Relaxed structures from a DFT study of the reaction SiH2(g) → SiH2* (addition to dangling bonds; the Si atom bridges the two sites) at two neighbouring atoms of a step's edge (bare Si and bare Si) on otherwise H-covered Si(001)-2×1 with unrebonded SB steps

They can include metastable forms and reference structures, such as a clean host or a free molecule. Learned potentials proposed many of the starting structures, and made any amorphous part.

A slab (H100Si205, net moment 2 μB), relaxed in r2SCAN+rVV10 with the first 128 atoms held:
305
Lattice="15.3748 0 0 0 30.7495 0 0 0 25" pbc="T T F"
H 1.922 0.789 6
H 5.766 0.789 6
H 9.609 0.789 6
H 13.453 0.789 6
H 1.922 3.055 6
H 5.766 3.055 6
H 9.609 3.055 6
H 13.453 3.055 6
H 1.922 4.633 6
H 5.766 4.633 6
H 9.609 4.633 6
H 13.453 4.633 6
H 1.922 6.899 6
H 5.766 6.899 6
H 9.609 6.899 6
H 13.453 6.899 6
H 1.922 8.476 6
H 5.766 8.476 6
H 9.609 8.476 6
H 13.453 8.476 6
H 1.922 10.742 6
H 5.766 10.742 6
H 9.609 10.742 6
H 13.453 10.742 6
H 1.922 12.32 6
H 5.766 12.32 6
H 9.609 12.32 6
H 13.453 12.32 6
H 1.922 14.586 6
H 5.766 14.586 6
H 9.609 14.586 6
H 13.453 14.586 6
H 1.922 16.164 6
H 5.766 16.164 6
H 9.609 16.164 6
H 13.453 16.164 6
H 1.922 18.43 6
H 5.766 18.43 6
H 9.609 18.43 6
H 13.453 18.43 6
H 1.922 20.007 6
H 5.766 20.007 6
H 9.609 20.007 6
H 13.453 20.007 6
H 1.922 22.273 6
H 5.766 22.273 6
H 9.609 22.273 6
H 13.453 22.273 6
H 1.922 23.851 6
H 5.766 23.851 6
H 9.609 23.851 6
H 13.453 23.851 6
H 1.922 26.117 6
H 5.766 26.117 6
H 9.609 26.117 6
H 13.453 26.117 6
H 1.922 27.695 6
H 5.766 27.695 6
H 9.609 27.695 6
H 13.453 27.695 6
H 1.922 29.961 6
H 5.766 29.961 6
H 9.609 29.961 6
H 13.453 29.961 6
Si 1.922 1.922 6.968
Si 5.766 1.922 6.968
Si 9.609 1.922 6.968
Si 13.453 1.922 6.968
Si 1.922 5.766 6.968
Si 5.766 5.766 6.968
Si 9.609 5.766 6.968
Si 13.453 5.766 6.968
Si 1.922 9.609 6.968
Si 5.766 9.609 6.968
Si 9.609 9.609 6.968
Si 13.453 9.609 6.968
Si 1.922 13.453 6.968
Si 5.766 13.453 6.968
Si 9.609 13.453 6.968
Si 13.453 13.453 6.968
Si 1.922 17.297 6.968
Si 5.766 17.297 6.968
Si 9.609 17.297 6.968
Si 13.453 17.297 6.968
Si 1.922 21.14 6.968
Si 5.766 21.14 6.968
Si 9.609 21.14 6.968
Si 13.453 21.14 6.968
Si 1.922 24.984 6.968
Si 5.766 24.984 6.968
Si 9.609 24.984 6.968
Si 13.453 24.984 6.968
Si 1.922 28.828 6.968
Si 5.766 28.828 6.968
Si 9.609 28.828 6.968
Si 13.453 28.828 6.968
Si 0 1.922 8.327
Si 3.844 1.922 8.327
Si 7.687 1.922 8.327
Si 11.531 1.922 8.327
Si 0 5.766 8.327
Si 3.844 5.766 8.327
Si 7.687 5.766 8.327
Si 11.531 5.766 8.327
Si 0 9.609 8.327
Si 3.844 9.609 8.327
Si 7.687 9.609 8.327
Si 11.531 9.609 8.327
Si 0 13.453 8.327
Si 3.844 13.453 8.327
Si 7.687 13.453 8.327
Si 11.531 13.453 8.327
Si 0 17.297 8.327
Si 3.844 17.297 8.327
Si 7.687 17.297 8.327
Si 11.531 17.297 8.327
Si 0 21.14 8.327
Si 3.844 21.14 8.327
Si 7.687 21.14 8.327
Si 11.531 21.14 8.327
Si 0 24.984 8.327
Si 3.844 24.984 8.327
Si 7.687 24.984 8.327
Si 11.531 24.984 8.327
Si 0 28.828 8.327
Si 3.844 28.828 8.327
Si 7.687 28.828 8.327
Si 11.531 28.828 8.327
Si 0 0.002 9.624
Si 3.843 0.001 9.624
Si 7.687 0.001 9.624
Si 11.531 0.002 9.624
Si 3.839 7.685 9.622
Si 7.687 7.685 9.624
Si 11.528 7.686 9.625
Si 15.372 7.686 9.624
Si -0.001 3.843 9.745
Si 3.839 3.842 9.742
Si 7.687 3.843 9.744
Si 11.532 3.842 9.743
Si 3.861 11.513 9.716
Si 7.673 11.514 9.718
Si 11.543 11.513 9.719
Si 15.357 11.514 9.716
Si 3.87 15.37 9.691
Si 7.666 15.371 9.687
Si 11.554 15.371 9.688
Si 15.36 15.372 9.685
Si 3.877 19.22 9.68
Si 7.654 19.219 9.682
Si 11.567 19.219 9.681
Si 15.341 19.218 9.683
Si 3.864 23.066 9.686
Si 7.668 23.066 9.686
Si 11.552 23.066 9.686
Si 15.356 23.066 9.686
Si 3.861 26.924 9.714
Si 7.67 26.924 9.714
Si 11.549 26.924 9.714
Si 15.358 26.924 9.714
Si 1.922 0.02 10.932
Si 5.765 0.004 10.932
Si 9.609 0.019 10.932
Si 13.453 0.006 10.932
Si 1.919 7.666 10.932
Si 5.76 7.671 10.926
Si 9.607 7.667 10.935
Si 13.45 7.681 10.933
Si 1.926 15.328 10.995
Si 9.61 15.334 10.991
Si 1.922 19.218 10.953
Si 9.612 19.224 10.951
Si 1.923 23.109 10.994
Si 9.611 23.113 10.992
Si 5.761 3.834 11.144
Si 9.612 3.837 11.148
Si 1.922 11.442 11.054
Si 9.606 11.442 11.067
Si 5.767 11.508 11.142
Si 13.45 11.517 11.142
Si 5.772 15.377 11.114
Si 13.458 15.388 11.099
Si 5.764 19.221 11.121
Si 13.454 19.218 11.127
Si 5.766 23.053 11.099
Si 13.454 23.052 11.099
Si 5.765 26.919 11.139
Si 13.454 26.92 11.139
Si 1.922 26.994 11.052
Si 9.61 26.995 11.05
Si 1.92 3.842 11.153
Si 13.452 3.843 11.151
Si 1.926 13.383 12.335
Si 9.623 13.39 12.342
Si 1.923 17.287 12.269
Si 9.611 17.294 12.266
Si 1.923 21.15 12.268
Si 9.611 21.156 12.266
Si 1.923 25.055 12.334
Si 9.611 25.058 12.332
Si 1.921 1.83 12.416
Si 5.764 1.822 12.41
Si 9.609 1.829 12.415
Si 13.453 1.825 12.411
Si 5.755 5.848 12.399
Si 9.613 5.847 12.408
Si 1.918 5.854 12.415
Si 13.45 5.861 12.411
Si 1.919 9.486 12.401
Si 5.758 9.488 12.402
Si 9.6 9.483 12.415
Si 13.449 9.501 12.408
Si 1.922 28.949 12.399
Si 5.765 28.933 12.408
Si 9.609 28.949 12.399
Si 13.453 28.935 12.407
Si 5.769 13.46 12.513
Si 13.462 13.48 12.499
Si 5.765 17.301 12.519
Si 13.453 17.293 12.526
Si 5.766 21.145 12.521
Si 13.455 21.144 12.521
Si 5.766 24.958 12.495
Si 13.455 24.957 12.494
Si -0.001 1.21 13.629
Si 3.844 1.209 13.629
Si 7.686 1.21 13.627
Si 11.532 1.209 13.629
Si 7.68 6.44 13.61
Si 3.842 6.47 13.626
Si 11.529 6.475 13.629
Si 15.371 6.476 13.628
Si 7.671 8.844 13.612
Si 3.84 8.882 13.624
Si 11.528 8.888 13.629
Si 15.371 8.887 13.624
Si 0 29.548 13.624
Si 3.843 29.547 13.624
Si 7.688 29.548 13.623
Si 11.531 29.548 13.624
Si 11.471 13.539 13.745
Si 0.078 13.48 13.773
Si 3.772 13.475 13.778
Si 7.778 13.499 13.78
Si 0.113 17.298 13.763
Si 3.735 17.3 13.761
Si 7.796 17.345 13.751
Si 11.419 17.304 13.764
Si 0.112 21.14 13.761
Si 3.734 21.14 13.761
Si 11.422 21.149 13.759
Si 7.8 21.162 13.759
Si 0.072 24.958 13.768
Si 3.774 24.958 13.768
Si 7.76 24.972 13.766
Si 11.462 24.964 13.766
H 0.094 12.263 14.643
H 0.089 26.175 14.639
H 3.756 26.175 14.639
H 7.776 26.196 14.627
H 11.446 26.183 14.634
H 3.744 12.26 14.652
H 3.848 1.738 15.025
H 7.683 1.739 15.024
H 11.533 1.738 15.025
H 15.371 1.738 15.025
H 3.847 5.939 15.022
H 7.677 5.92 15.009
H 11.53 5.943 15.025
H 15.369 5.947 15.025
H 7.638 9.311 15.027
H 0.005 9.416 15.02
H 3.84 9.412 15.019
H 11.531 9.417 15.025
Si 0.72 15.39 14.999
Si 3.132 15.39 14.998
Si 8.388 15.434 14.969
Si 10.796 15.395 15.01
Si 0.719 19.22 14.98
Si 3.127 19.22 14.979
Si 8.409 19.25 14.979
Si 10.814 19.231 14.98
Si 0.717 23.051 14.996
Si 3.128 23.051 14.996
Si 8.405 23.069 14.996
Si 10.816 23.059 14.996
H 0.008 29.018 15.019
H 3.835 29.017 15.019
H 7.695 29.019 15.019
H 11.523 29.018 15.019
H 9.33 11.058 15.354
Si 8.245 12.058 15.524
H 7.119 11.541 16.343
H 0.184 15.407 16.391
H 3.668 15.41 16.391
H 7.833 15.431 16.355
H 11.332 15.428 16.402
H 0.183 19.22 16.373
H 3.664 19.22 16.372
H 7.867 19.238 16.37
H 11.352 19.232 16.373
H 0.181 23.032 16.389
H 3.665 23.032 16.389
H 7.868 23.043 16.388
H 11.353 23.039 16.388

A slab (H100Si205), relaxed in r2SCAN+rVV10 with the first 128 atoms held:
305
Lattice="15.3748 0 0 0 30.7495 0 0 0 25" pbc="T T F"
H 1.922 0.789 6
H 5.766 0.789 6
H 9.609 0.789 6
H 13.453 0.789 6
H 1.922 3.055 6
H 5.766 3.055 6
H 9.609 3.055 6
H 13.453 3.055 6
H 1.922 4.633 6
H 5.766 4.633 6
H 9.609 4.633 6
H 13.453 4.633 6
H 1.922 6.899 6
H 5.766 6.899 6
H 9.609 6.899 6
H 13.453 6.899 6
H 1.922 8.476 6
H 5.766 8.476 6
H 9.609 8.476 6
H 13.453 8.476 6
H 1.922 10.742 6
H 5.766 10.742 6
H 9.609 10.742 6
H 13.453 10.742 6
H 1.922 12.32 6
H 5.766 12.32 6
H 9.609 12.32 6
H 13.453 12.32 6
H 1.922 14.586 6
H 5.766 14.586 6
H 9.609 14.586 6
H 13.453 14.586 6
H 1.922 16.164 6
H 5.766 16.164 6
H 9.609 16.164 6
H 13.453 16.164 6
H 1.922 18.43 6
H 5.766 18.43 6
H 9.609 18.43 6
H 13.453 18.43 6
H 1.922 20.007 6
H 5.766 20.007 6
H 9.609 20.007 6
H 13.453 20.007 6
H 1.922 22.273 6
H 5.766 22.273 6
H 9.609 22.273 6
H 13.453 22.273 6
H 1.922 23.851 6
H 5.766 23.851 6
H 9.609 23.851 6
H 13.453 23.851 6
H 1.922 26.117 6
H 5.766 26.117 6
H 9.609 26.117 6
H 13.453 26.117 6
H 1.922 27.695 6
H 5.766 27.695 6
H 9.609 27.695 6
H 13.453 27.695 6
H 1.922 29.961 6
H 5.766 29.961 6
H 9.609 29.961 6
H 13.453 29.961 6
Si 1.922 1.922 6.968
Si 5.766 1.922 6.968
Si 9.609 1.922 6.968
Si 13.453 1.922 6.968
Si 1.922 5.766 6.968
Si 5.766 5.766 6.968
Si 9.609 5.766 6.968
Si 13.453 5.766 6.968
Si 1.922 9.609 6.968
Si 5.766 9.609 6.968
Si 9.609 9.609 6.968
Si 13.453 9.609 6.968
Si 1.922 13.453 6.968
Si 5.766 13.453 6.968
Si 9.609 13.453 6.968
Si 13.453 13.453 6.968
Si 1.922 17.297 6.968
Si 5.766 17.297 6.968
Si 9.609 17.297 6.968
Si 13.453 17.297 6.968
Si 1.922 21.14 6.968
Si 5.766 21.14 6.968
Si 9.609 21.14 6.968
Si 13.453 21.14 6.968
Si 1.922 24.984 6.968
Si 5.766 24.984 6.968
Si 9.609 24.984 6.968
Si 13.453 24.984 6.968
Si 1.922 28.828 6.968
Si 5.766 28.828 6.968
Si 9.609 28.828 6.968
Si 13.453 28.828 6.968
Si 0 1.922 8.327
Si 3.844 1.922 8.327
Si 7.687 1.922 8.327
Si 11.531 1.922 8.327
Si 0 5.766 8.327
Si 3.844 5.766 8.327
Si 7.687 5.766 8.327
Si 11.531 5.766 8.327
Si 0 9.609 8.327
Si 3.844 9.609 8.327
Si 7.687 9.609 8.327
Si 11.531 9.609 8.327
Si 0 13.453 8.327
Si 3.844 13.453 8.327
Si 7.687 13.453 8.327
Si 11.531 13.453 8.327
Si 0 17.297 8.327
Si 3.844 17.297 8.327
Si 7.687 17.297 8.327
Si 11.531 17.297 8.327
Si 0 21.14 8.327
Si 3.844 21.14 8.327
Si 7.687 21.14 8.327
Si 11.531 21.14 8.327
Si 0 24.984 8.327
Si 3.844 24.984 8.327
Si 7.687 24.984 8.327
Si 11.531 24.984 8.327
Si 0 28.828 8.327
Si 3.844 28.828 8.327
Si 7.687 28.828 8.327
Si 11.531 28.828 8.327
Si 0 0.001 9.624
Si 3.844 0.001 9.624
Si 7.687 0.002 9.624
Si 11.531 0.002 9.624
Si 0.003 7.684 9.622
Si 3.841 7.684 9.622
Si 7.687 7.685 9.622
Si 11.531 7.685 9.621
Si 0.002 3.842 9.743
Si 3.842 3.842 9.743
Si 7.687 3.842 9.743
Si 11.531 3.842 9.743
Si 3.864 11.516 9.722
Si 7.677 11.513 9.72
Si 11.542 11.513 9.72
Si 15.354 11.516 9.722
Si 3.88 15.359 9.71
Si 7.639 15.38 9.669
Si 11.579 15.38 9.669
Si 15.339 15.359 9.71
Si 3.875 19.219 9.68
Si 7.652 19.221 9.681
Si 11.566 19.221 9.681
Si 15.343 19.219 9.68
Si 3.863 23.066 9.686
Si 7.667 23.067 9.686
Si 11.552 23.067 9.686
Si 15.356 23.066 9.686
Si 3.86 26.923 9.714
Si 7.67 26.924 9.713
Si 11.549 26.924 9.713
Si 15.358 26.923 9.714
Si 1.922 0.018 10.932
Si 5.765 0.003 10.932
Si 9.609 0.023 10.932
Si 13.453 0.003 10.932
Si 1.922 7.663 10.933
Si 5.763 7.665 10.925
Si 9.609 7.673 10.927
Si 13.455 7.665 10.925
Si 9.609 15.428 10.89
Si 9.609 19.251 10.948
Si 1.922 15.318 11.001
Si 1.922 19.214 10.955
Si 1.922 23.107 10.995
Si 9.609 23.126 10.991
Si 9.609 27.002 11.048
Si 5.763 3.834 11.146
Si 9.609 3.84 11.147
Si 13.455 3.834 11.146
Si 1.922 11.442 11.059
Si 9.609 11.479 11.071
Si 5.762 19.215 11.12
Si 13.456 19.215 11.12
Si 5.764 23.051 11.098
Si 13.454 23.051 11.098
Si 5.764 26.918 11.139
Si 13.454 26.918 11.139
Si 1.922 26.992 11.052
Si 1.922 3.839 11.151
Si 5.776 11.501 11.153
Si 13.443 11.501 11.152
Si 5.79 15.338 11.159
Si 13.428 15.338 11.159
Si 9.609 13.533 12.198
Si 1.922 13.377 12.349
Si 1.922 17.281 12.27
Si 9.609 17.326 12.253
Si 1.922 21.147 12.268
Si 9.609 21.176 12.267
Si 1.922 25.052 12.334
Si 9.609 25.068 12.332
Si 1.922 1.828 12.416
Si 5.765 1.821 12.41
Si 9.609 1.832 12.416
Si 13.454 1.821 12.41
Si 1.922 5.85 12.414
Si 5.762 5.848 12.405
Si 13.457 5.848 12.405
Si 9.609 5.852 12.401
Si 1.922 9.482 12.402
Si 5.763 9.479 12.399
Si 9.61 9.49 12.404
Si 13.455 9.479 12.399
Si 1.922 28.947 12.399
Si 5.766 28.933 12.408
Si 13.453 28.933 12.408
Si 9.609 28.953 12.399
Si 5.762 17.294 12.521
Si 13.456 17.294 12.521
Si 5.764 21.142 12.519
Si 13.454 21.142 12.519
Si 5.764 24.956 12.494
Si 13.454 24.956 12.494
Si 5.828 13.403 12.593
Si 13.391 13.403 12.593
Si -0.001 1.208 13.629
Si 3.844 1.208 13.629
Si 7.686 1.21 13.628
Si 11.532 1.21 13.628
Si -0.001 6.467 13.627
Si 3.844 6.467 13.627
Si 7.685 6.456 13.616
Si 11.533 6.456 13.616
Si 0 8.877 13.623
Si 3.844 8.877 13.623
Si 7.682 8.861 13.613
Si 11.537 8.861 13.613
Si 0.001 29.546 13.624
Si 3.843 29.546 13.624
Si 7.688 29.549 13.624
Si 11.531 29.549 13.624
Si 7.794 17.35 13.744
Si 11.425 17.349 13.745
Si 0.066 13.456 13.8
Si 3.778 13.456 13.8
Si 7.928 13.487 13.806
Si 11.29 13.486 13.804
Si 0.112 17.292 13.764
Si 3.732 17.292 13.764
Si 0.111 21.136 13.761
Si 3.733 21.136 13.761
Si 7.797 21.168 13.758
Si 11.422 21.168 13.758
Si 0.071 24.955 13.768
Si 3.773 24.955 13.768
Si 7.757 24.976 13.765
Si 11.461 24.976 13.765
H 0.088 26.171 14.641
H 3.756 26.171 14.641
H 7.768 26.201 14.626
H 11.45 26.201 14.626
H 0.135 12.251 14.685
H 3.708 12.25 14.685
H 9.608 10.778 14.789
H 3.847 1.737 15.025
H 7.683 1.74 15.024
H 11.536 1.74 15.024
H 15.371 1.737 15.025
H 3.848 5.936 15.022
H 7.687 5.929 15.013
H 11.532 5.929 15.013
H 15.37 5.936 15.022
H -0.001 9.408 15.018
H 3.845 9.408 15.018
H 7.659 9.373 15.014
H 11.558 9.373 15.015
Si 9.609 12.241 15.004
Si 0.715 15.381 15.003
Si 3.129 15.381 15.003
Si 8.409 15.462 14.971
Si 10.809 15.461 14.971
Si 0.718 19.215 14.98
Si 3.125 19.215 14.98
Si 8.406 19.255 14.974
Si 10.812 19.254 14.974
Si 0.716 23.046 14.995
Si 3.128 23.046 14.995
Si 8.403 23.075 14.996
Si 10.815 23.075 14.996
H 0.008 29.016 15.019
H 3.836 29.016 15.019
H 7.697 29.02 15.019
H 11.522 29.02 15.019
H 0.186 15.412 16.398
H 3.657 15.412 16.399
H 7.864 15.435 16.361
H 11.354 15.434 16.36
H 0.181 19.216 16.373
H 3.662 19.216 16.373
H 7.866 19.242 16.366
H 11.352 19.242 16.366
H 0.18 23.029 16.388
H 3.663 23.028 16.388
H 7.867 23.051 16.389
H 11.352 23.051 16.389
H 9.611 12.477 16.478
